Relaxed structures from a DFT study of an N vacancy near the interface of Si3N4 on the polar faces of GaN

They can include metastable forms and reference structures, such as a clean host or a free molecule. Learned potentials proposed many of the starting structures, and made any amorphous part.

A periodic cell (Ga150H42N291Si100, charge +1), relaxed in HSE06:
583
Lattice="11.0371 11.4701 0 -11.9201 11.4701 0 -0.2932 -0.2245 23.9293" pbc="T T T"
H -4.235 10.294 0.023
H 7.265 10.296 0.031
N -1.759 12.699 0.443
N 0.03 6.627 0.539
N 9.72 12.698 0.452
N -0.413 18.098 0.542
N -2.295 4.403 0.685
N -2.736 15.873 0.684
N 0.762 3.564 0.836
N 2.167 8.855 0.837
N -0.94 9.633 0.789
N -7.176 11.085 0.777
N 4.306 11.086 0.776
N -4.927 13.432 0.819
N 6.554 13.433 0.823
N -8.082 14.181 0.838
N 3.398 14.183 0.836
N 0.321 15.034 0.833
N -5.789 16.449 0.762
N 5.69 16.449 0.762
N 1.721 20.327 0.849
N -1.383 21.103 0.803
N 3.056 5.774 0.888
N -3.174 7.355 0.929
N -6.215 8.077 0.902
N 5.268 8.077 0.904
N -10.237 11.898 0.877
N 1.246 11.9 0.861
N 2.613 17.246 0.893
N -3.614 18.826 0.935
N -4.062 10.399 1.01
N 7.422 10.4 1.021
Ga -3.18 13.965 1.247
Ga -1.344 7.837 1.349
Ga -2.248 10.968 1.315
Ga 9.234 10.971 1.331
Ga 8.3 13.968 1.253
Ga 0.402 1.682 1.365
Ga -0.527 4.874 1.413
Ga 4.753 6.259 1.415
Ga 1.779 7.028 1.365
Ga 0.84 10.179 1.392
Ga -5.391 11.736 1.447
Ga 6.088 11.737 1.449
Ga -0.038 13.148 1.356
Ga -6.23 14.641 1.406
Ga 5.249 14.642 1.408
Ga -0.969 16.341 1.411
Ga 4.313 17.729 1.416
Ga 1.337 18.498 1.369
Ga -1.785 19.306 1.352
Ga 0.395 21.649 1.408
Ga 2.582 4.08 1.466
Ga -3.633 5.559 1.456
Ga -7.562 9.336 1.496
Ga 3.917 9.337 1.493
Ga -8.543 12.369 1.455
Ga 2.936 12.37 1.451
Ga 2.141 15.549 1.464
Ga -4.075 17.028 1.455
Ga -4.479 8.612 1.562
Ga 7 8.613 1.568
N 0.352 1.74 3.347
N -0.512 4.83 3.337
N -1.374 7.843 3.313
N -2.26 10.934 3.297
N 9.223 10.929 3.32
N -0.088 13.208 3.336
N -3.123 13.969 3.269
N 8.358 13.97 3.277
N -0.954 16.299 3.338
N -1.817 19.309 3.323
N 2.567 3.997 3.41
N -3.604 5.546 3.379
N 4.815 6.314 3.388
N 1.69 7.087 3.354
N -7.572 9.361 3.417
N 3.91 9.361 3.414
N 0.814 10.119 3.366
N -5.389 11.66 3.402
N 6.092 11.661 3.406
N -8.447 12.413 3.41
N 3.035 12.415 3.405
N -6.269 14.727 3.369
N 5.212 14.729 3.371
N 2.127 15.467 3.409
N -4.046 17.015 3.381
N 4.374 17.784 3.389
N 1.246 18.557 3.363
N 0.363 21.586 3.388
N -4.477 8.609 3.466
N 7.005 8.608 3.476
Ga -4.909 13.461 3.95
Ga 0.8 3.509 3.999
Ga -2.267 4.266 3.98
Ga 3.021 5.803 3.976
Ga -0.053 6.598 4.015
Ga -3.127 7.331 4.016
Ga 2.121 8.858 4.021
Ga -0.949 9.643 3.975
Ga -4.023 10.423 4.006
Ga 7.454 10.426 4.012
Ga -10.24 11.92 3.988
Ga 1.241 11.918 3.98
Ga -1.829 12.701 3.988
Ga 9.65 12.704 3.999
Ga 6.57 13.464 3.954
Ga -8.021 14.2 4.027
Ga 3.46 14.2 4.026
Ga 0.362 14.972 3.992
Ga -2.711 15.729 3.974
Ga -5.822 16.494 4.016
Ga 5.661 16.497 4.02
Ga 2.584 17.271 3.975
Ga -0.496 18.064 4.013
Ga -3.57 18.796 4.013
Ga 1.681 20.328 4.026
Ga -1.396 21.101 3.994
Ga -6.249 8.08 4.058
Ga 5.226 8.079 4.058
Ga -7.135 11.154 4.057
Ga 4.343 11.154 4.056
N -2.264 4.27 5.935
N 3.021 5.801 5.946
N -0.95 9.642 5.936
N -4.915 13.451 5.927
N 6.566 13.453 5.931
N -2.707 15.735 5.929
N 2.577 17.272 5.947
N -1.385 1.21 5.969
N 0.807 3.505 5.957
N -0.066 6.578 5.963
N -3.136 7.34 5.958
N -6.254 8.092 5.994
N 5.229 8.091 5.995
N -9.351 8.872 5.979
N 2.132 8.871 5.971
N -4.025 10.409 5.959
N 7.457 10.41 5.969
N -7.137 11.154 6.002
N 4.345 11.155 6.001
N -10.239 11.916 5.971
N 1.248 11.923 5.958
N -1.827 12.687 5.954
N -8.022 14.207 5.979
N 3.46 14.209 5.978
N 0.368 14.973 5.951
N -5.809 16.495 5.96
N 5.672 16.5 5.963
N -0.511 18.04 5.976
N -3.581 18.801 5.971
N -1.402 21.076 5.989
Ga 0.38 1.73 6.625
Ga -2.718 2.49 6.583
Ga 2.576 4.021 6.597
Ga -0.5 4.787 6.591
Ga -3.596 5.55 6.563
Ga 4.781 6.294 6.595
Ga 1.712 7.081 6.591
Ga -1.376 7.874 6.6
Ga -4.474 8.621 6.576
Ga 6.999 8.625 6.57
Ga -7.582 9.368 6.613
Ga 3.894 9.368 6.611
Ga -10.672 10.141 6.622
Ga 0.809 10.146 6.616
Ga -2.263 10.904 6.608
Ga 9.213 10.902 6.616
Ga -5.36 11.673 6.596
Ga 6.116 11.679 6.599
Ga -8.474 12.43 6.618
Ga 3.004 12.432 6.618
Ga -0.061 13.192 6.617
Ga -3.16 13.949 6.578
Ga -6.249 14.705 6.587
Ga 5.231 14.711 6.589
Ga 2.135 15.488 6.593
Ga -0.944 16.236 6.581
Ga -4.043 17.001 6.554
Ga 4.341 17.766 6.597
Ga 1.275 18.551 6.586
Ga -1.83 19.298 6.618
N -2.725 2.498 8.538
N -0.488 4.789 8.544
N -3.605 5.565 8.501
N -6.704 6.29 8.546
N 4.794 6.287 8.543
N 1.719 7.086 8.534
N -4.485 8.625 8.521
N 7.03 8.623 8.518
N -3.162 13.96 8.532
N -6.249 14.707 8.54
N 5.223 14.707 8.542
N -0.937 16.261 8.534
N -4.032 17.031 8.493
N 1.244 18.569 8.531
N 0.388 1.726 8.603
N 2.579 4.018 8.558
N -1.37 7.901 8.55
N -7.594 9.354 8.554
N 3.905 9.352 8.551
N -10.669 10.142 8.605
N 0.82 10.145 8.588
N -2.263 10.904 8.57
N 9.217 10.902 8.588
N -5.372 11.661 8.56
N 6.112 11.661 8.564
N -8.469 12.435 8.576
N 3.006 12.435 8.575
N -0.054 13.199 8.592
N 2.131 15.491 8.553
Ga -2.277 4.307 9.129
Ga -0.053 6.601 9.139
Ga -3.145 7.354 9.121
Ga -6.245 8.08 9.141
Ga 5.241 8.075 9.139
Ga -2.718 15.754 9.123
Ga -0.522 18.066 9.107
Ga -3.565 18.809 9.089
Ga -1.398 1.258 9.204
Ga 0.835 3.522 9.243
Ga -5.357 5.018 9.157
Ga 3.014 5.801 9.199
Ga -9.34 8.856 9.233
Ga 2.138 8.857 9.219
Ga -4.034 10.394 9.189
Ga 7.438 10.398 9.205
Ga -7.154 11.138 9.179
Ga 4.319 11.14 9.177
Ga -1.833 12.691 9.191
Ga -4.927 13.444 9.187
Ga 6.545 13.451 9.19
Ga -8.018 14.225 9.216
Ga 3.454 14.22 9.214
Ga 0.396 14.979 9.239
Ga -5.796 16.485 9.156
Ga 2.562 17.267 9.198
Ga -0.93 9.675 9.283
Ga -10.194 11.937 9.29
Ga 1.266 11.909 9.278
Ga -1.33 21.335 9.403
N -3.134 7.376 11.035
N -2.719 15.809 11.043
N -0.519 18.126 11.022
N -3.549 18.858 10.999
N -1.418 1.246 11.141
N -2.28 4.342 11.052
N -5.341 4.984 11.108
N 3.01 5.804 11.144
N -0.058 6.634 11.058
N -6.232 8.044 11.077
N 5.255 8.043 11.072
N -7.196 11.091 11.114
N 4.28 11.089 11.112
N -1.855 12.712 11.13
N -5.77 16.457 11.104
N 2.555 17.278 11.141
N 0.831 3.53 11.238
N -9.332 8.838 11.183
N 2.149 8.832 11.176
N -4.048 10.393 11.159
N 7.431 10.397 11.168
N -4.925 13.433 11.153
N 6.549 13.433 11.156
N -8.018 14.23 11.169
N 3.452 14.229 11.168
N 0.386 15.006 11.229
N -0.923 9.74 11.316
N -10.201 11.899 11.262
N 1.275 11.897 11.256
N -1.365 21.235 11.353
Ga -0.961 16.341 11.639
Ga -2.711 2.573 11.701
Ga -0.518 4.87 11.655
Ga -3.609 5.624 11.718
Ga 4.801 6.248 11.708
Ga -6.683 6.25 11.707
Ga -1.387 7.895 11.733
Ga -4.478 8.584 11.706
Ga 7.003 8.585 11.697
Ga 3.933 9.277 11.747
Ga -5.44 11.628 11.72
Ga 6.027 11.632 11.721
Ga -3.144 14.03 11.695
Ga -4.039 17.092 11.702
Ga -1.827 19.375 11.741
Ga 1.675 7.052 11.817
Ga -7.538 9.281 11.753
Ga -0.088 13.183 11.841
Ga -6.248 14.688 11.777
Ga 5.221 14.688 11.777
Ga 1.231 18.528 11.808
Ga 0.355 1.719 11.852
Ga 2.609 4.055 11.925
Ga -2.348 10.998 11.864
Ga 9.101 11.03 11.915
Ga -8.422 12.438 11.864
Ga 3.045 12.432 11.859
Ga 2.163 15.524 11.924
Ga -10.517 10.117 12.042
Ga 0.931 10.103 12.007
H 0.213 1.506 13.392
H -8.199 12.577 13.445
H 3.298 12.581 13.441
H -0.224 12.997 13.385
N -2.967 14.42 13.543
N -2.53 2.951 13.55
N -0.68 5.196 13.587
N -3.394 5.77 13.632
N -6.465 6.093 13.602
N 5.023 6.088 13.601
N -1.485 7.811 13.629
N -4.496 8.271 13.593
N 6.987 8.265 13.581
N -5.81 11.486 13.554
N 5.67 11.486 13.555
N -1.115 16.673 13.57
N -3.822 17.245 13.612
N -1.925 19.289 13.627
N 1.397 7.13 13.738
N -7.42 8.675 13.74
N 4.06 8.67 13.736
N 0.952 18.607 13.727
N 2.952 4.276 13.801
N 2.508 15.747 13.798
N -2.89 11.468 13.936
N 8.59 11.468 13.942
N -6.34 14.597 13.872
N 5.135 14.597 13.872
H -0.015 4.533 14.01
N -9.91 9.816 13.964
N 1.568 9.813 13.957
H -0.448 16.009 13.993
Si -2.321 4.573 14.08
H -7.213 9.605 14.13
H 4.267 9.602 14.124
H -5.371 14.852 14.092
H 6.104 14.853 14.09
Si -2.756 16.041 14.068
Si -3.52 18.881 14.149
Si -3.079 7.411 14.152
Si -5.982 7.6 14.195
Si 5.496 7.599 14.19
Si -0.22 6.833 14.266
Si -0.661 18.305 14.264
Si -7.366 16.11 14.363
Si 4.11 16.112 14.361
H 0.459 2.652 14.468
Si 2.382 8.335 14.48
H -2.152 10.974 14.486
H 9.327 10.978 14.501
H 0.016 14.127 14.459
Si 1.944 19.804 14.481
Si -4.513 11.18 14.624
Si 6.961 11.185 14.628
Si -6.301 12.809 14.594
Si 5.167 12.809 14.591
Si -3.072 13.186 14.711
Si 8.401 13.196 14.722
N 0.115 14.875 15.147
N 0.559 3.398 15.157
Si 2.18 3.911 15.274
Si -10.578 10.598 15.262
Si 0.9 10.595 15.254
N -4.649 12.846 15.288
N 6.824 12.846 15.291
Si 1.737 15.38 15.271
N -10.392 12.273 15.512
N 1.085 12.273 15.508
N -2.269 4.32 15.744
N -0.802 10.646 15.676
N -2.705 15.799 15.732
N -1.244 22.118 15.678
N -8.548 14.212 15.847
N 2.928 14.21 15.844
N -1.369 1.837 15.908
N -5.785 7.645 15.903
N 5.695 7.647 15.899
N -3.011 7.852 15.857
N -4.888 10.172 15.925
N 6.592 10.172 15.925
N -7.255 11.938 15.904
N 4.221 11.937 15.903
N -1.809 13.308 15.903
N -3.453 19.322 15.853
N -0.391 6.781 16.013
N -0.833 18.253 16.009
N -7.217 16.3 16.091
N 4.259 16.299 16.09
Si -0.857 3.46 16.174
N -8.673 8.038 16.166
N 2.808 8.039 16.167
Si -1.299 14.932 16.167
Si -0.092 0.804 16.287
Si -0.535 12.272 16.283
Si 2.583 12.648 16.279
Si -8.891 12.65 16.281
H -2.872 16.581 16.35
H -2.435 5.103 16.362
N 1.95 5.253 16.404
Si -4.441 8.585 16.438
Si 7.037 8.585 16.439
N 1.507 16.724 16.401
Si -1.674 7.578 16.898
Si -7.101 7.925 16.899
Si 4.379 7.926 16.898
N -10.192 10.019 16.894
N 1.29 10.023 16.892
Si -6.203 10.864 16.919
Si 5.274 10.864 16.92
Si -2.116 19.048 16.897
Si -7.385 14.809 16.987
Si 4.09 14.808 16.985
H -5.503 13.521 17.072
H 5.973 13.52 17.07
Si 3.444 5.392 17.206
Si 0.493 5.749 17.155
Si 3.001 16.861 17.205
Si 0.05 17.218 17.154
Si -0.362 10.194 17.296
Si -0.806 21.665 17.299
N -7.234 9.575 17.517
N 4.247 9.575 17.519
N -0.407 4.212 17.614
Si -8.966 9.16 17.598
Si 2.513 9.16 17.596
N -0.852 15.682 17.609
N -6.233 13.822 17.721
N 5.243 13.821 17.72
H -4.666 6.047 17.843
H -5.109 17.518 17.843
N -1.175 8.91 17.935
N -9.327 12.825 17.925
N 2.149 12.825 17.924
N -1.621 20.381 17.934
N -0.141 0.311 18.004
N -0.583 11.78 18.001
N -2.076 6.427 18.09
N 4.065 6.697 18.1
N -2.519 17.897 18.088
N 3.619 18.168 18.1
N 3.499 4.001 18.205
N -4.396 8.766 18.151
N 7.084 8.766 18.151
N -5.076 11.587 18.174
N 6.402 11.587 18.174
N 3.055 15.471 18.203
H -9.869 12.083 18.338
H 1.605 12.083 18.335
N 0.604 6.746 18.586
N 0.161 18.217 18.584
H -3.183 13.611 18.69
H 8.295 13.613 18.698
Si -3.547 5.988 18.799
Si -3.989 17.458 18.798
Si -4.11 10.358 18.877
Si 7.368 10.359 18.878
Si -9.241 14.196 18.942
Si 2.236 14.195 18.94
Si -1.855 15.357 19.049
N -1.822 2.207 19.12
Si -1.413 3.888 19.052
N -2.264 13.676 19.118
Si -6.02 12.744 19.154
Si 5.457 12.745 19.154
N -3.119 4.424 19.341
N -9.367 8.843 19.331
N 2.113 8.843 19.33
N -3.561 15.894 19.34
Si -1.111 0.682 19.421
Si -0.909 6.511 19.376
Si -1.552 12.151 19.418
Si -1.351 17.98 19.374
N -2.499 10.67 19.494
N 8.979 10.671 19.495
Si -1.369 9.294 19.635
Si -1.812 20.764 19.636
Si -4.975 8.121 19.716
Si 6.504 8.121 19.716
Si 4.278 6.274 19.822
Si 3.836 17.744 19.822
Si 1.605 7.263 19.935
Si 1.162 18.732 19.934
N 1.309 3.027 19.971
N -6.939 11.396 19.954
N 4.54 11.396 19.953
N 0.867 14.497 19.969
N -0.543 4.975 20.077
N -8.094 13.754 20.116
N 3.385 13.753 20.114
N -0.985 16.445 20.074
N -3.979 6.856 20.248
N -6.492 16.369 20.179
N 4.986 16.37 20.177
N -4.42 18.326 20.247
N 2.566 5.859 20.268
N -1.582 7.771 20.317
N -6.582 7.921 20.267
N 4.898 7.922 20.268
N -4.836 9.749 20.315
N 6.643 9.749 20.316
N 2.123 17.328 20.268
N -2.025 19.241 20.316
Si -4.366 4.043 20.438
N -5.517 13.946 20.365
N 5.961 13.947 20.364
Si -4.807 15.513 20.438
N -9.778 11.786 20.503
N 1.701 11.786 20.502
Si 1.13 4.655 20.613
N -0.024 9.886 20.582
Si -9.758 10.059 20.572
Si 1.721 10.06 20.572
Si 0.688 16.125 20.612
N -0.466 21.356 20.582
Si -6.693 9.735 20.799
Si 4.785 9.735 20.8
Si -8.144 12.194 20.8
Si 3.335 12.194 20.8
Si -7.02 14.828 20.758
Si 4.458 14.829 20.757
N -0.485 0.93 21.139
Si 1.135 1.597 21.053
H -0.381 10.698 21.1
N -0.926 12.402 21.136
Si 0.693 13.067 21.052
H -0.823 22.168 21.098
Si -2.786 7.368 21.468
N 0.696 7.357 21.547
H 0.15 8.216 21.497
Si -3.228 18.838 21.469
N 0.254 18.828 21.546
H -0.292 19.688 21.496
N -8.336 9.883 21.666
N 3.143 9.884 21.666
Si -4.214 10.086 21.914
Si 7.263 10.085 21.915
N -4.114 4.298 22.176
N -3.547 11.743 22.151
N 7.933 11.741 22.156
N -4.556 15.769 22.175
N 0.775 4.824 22.322
N -3.279 8.736 22.323
N 8.199 8.735 22.326
N 0.333 16.296 22.321
N -1.933 6.02 22.361
N -5.946 10.142 22.4
N 5.533 10.142 22.4
N -7.401 15.096 22.415
N 4.077 15.097 22.413
N -2.374 17.492 22.361
Si -1.668 1.25 22.506
N 1.676 2.295 22.541
N -1.356 3.025 22.529
H -4.351 12.288 22.477
H 7.128 12.288 22.48
N -7.846 12.402 22.476
N 3.634 12.403 22.475
Si -2.111 12.722 22.502
N 1.235 13.767 22.538
N -1.798 14.498 22.525
H -5.989 6.113 22.564
H 5.486 6.113 22.565
Si -0.168 6.229 22.641
Si -0.609 17.7 22.64
Si -2.508 4.391 22.838
Si -2.95 15.861 22.837
Si -6.134 16.186 22.939
Si 5.345 16.186 22.939
Si 0.38 3.346 23.042
Si -7.424 10.821 22.954
Si 4.055 10.823 22.954
Si -8.492 13.869 23.045
Si 2.987 13.87 23.044
Si -0.062 14.818 23.04
H 1.929 8.632 23.747
H -1.303 9.392 23.7
H -1.742 20.867 23.713
H -3.517 7.289 23.849
H -6.469 7.907 23.813
H 5.019 7.908 23.816
H 1.478 20.108 23.758
H -3.958 18.763 23.855
